Relaxed crystal structures

Ba3GaO (Pm-3m), relaxed in r2SCAN:
{"group": "Pm-3m", "cell": {"a": 5.431}, "sites": [["Ba", "3c", 0, 0.5, 0.5], ["Ga", "1a", 0, 0, 0], ["O", "1b", 0.5, 0.5, 0.5]]}

EuGaSn (P63/mmc), relaxed in r2SCAN:
{"group": "P6_3/mmc", "cell": {"a": 4.517, "c": 18.171}, "sites": [["Eu", "2a", 0, 0, 0], ["Eu", "2b", 0, 0, 0.25], ["Ga", "4f", "1/3", "2/3", 0.1624], ["Sn", "4f", "1/3", "2/3", 0.6155]]}

GdGa6 (P4/nbm), relaxed in r2SCAN:
{"group": "P4/nbm", "origin": 2, "cell": {"a": 5.948, "c": 7.541}, "sites": [["Gd", "2c", 0.75, 0.25, 0], ["Ga", "4g", 0.25, 0.25, 0.1612], ["Ga", "8m", 0.0591, 0.9409, 0.3488]]}

GdGa2 (P6/mmm), relaxed in r2SCAN:
{"group": "P6/mmm", "cell": {"a": 4.197, "c": 4.183}, "sites": [["Gd", "1a", 0, 0, 0], ["Ga", "2d", "1/3", "2/3", 0.5]]}

Gd3Ga2 (P4/mbm), relaxed in r2SCAN:
{"group": "P4/mbm", "cell": {"a": 7.783, "c": 4.297}, "sites": [["Gd", "2a", 0, 0, 0], ["Gd", "4h", 0.1743, 0.6743, 0.5], ["Ga", "4g", 0.382, 0.882, 0]]}

EuGaGe (P63/mmc), relaxed in r2SCAN:
{"group": "P6_3/mmc", "cell": {"a": 4.211, "c": 18.086}, "sites": [["Eu", "2a", 0, 0, 0], ["Eu", "2b", 0, 0, 0.25], ["Ga", "4f", "1/3", "2/3", 0.1451], ["Ge", "4f", "1/3", "2/3", 0.611]]}

EuGaSi (P-6m2), relaxed in r2SCAN:
{"group": "P-6m2", "cell": {"a": 4.147, "c": 4.44}, "sites": [["Eu", "1a", 0, 0, 0], ["Ga", "1d", "1/3", "2/3", 0.5], ["Si", "1f", "2/3", "1/3", 0.5]]}

GdGa3 (P63/mmc), relaxed in r2SCAN:
{"group": "P6_3/mmc", "cell": {"a": 6.334, "c": 4.484}, "sites": [["Gd", "2c", "1/3", "2/3", 0.25], ["Ga", "6h", 0.856, 0.712, 0.25]]}

GdGa (Cmcm), relaxed in r2SCAN:
{"group": "Cmcm", "cell": {"a": 4.252, "b": 11.096, "c": 4.137}, "sites": [["Gd", "4c", 0, 0.1442, 0.25], ["Ga", "4c", 0, 0.4304, 0.25]]}

Gd3Ga (Pm-3m), relaxed in r2SCAN:
{"group": "Pm-3m", "cell": {"a": 4.758}, "sites": [["Gd", "3c", 0, 0.5, 0.5], ["Ga", "1a", 0, 0, 0]]}

Y3Ga (Pm-3m), relaxed in r2SCAN:
{"group": "Pm-3m", "cell": {"a": 4.75}, "sites": [["Y", "3c", 0, 0.5, 0.5], ["Ga", "1a", 0, 0, 0]]}

GdGaAl (P-6m2), relaxed in r2SCAN:
{"group": "P-6m2", "cell": {"a": 4.271, "c": 4.141}, "sites": [["Gd", "1a", 0, 0, 0], ["Ga", "1d", "1/3", "2/3", 0.5], ["Al", "1f", "2/3", "1/3", 0.5]]}

Sc (P63/mmc), relaxed in r2SCAN:
{"group": "P6_3/mmc", "cell": {"a": 3.287, "c": 5.333}, "sites": [["Sc", "2c", "1/3", "2/3", 0.25]]}
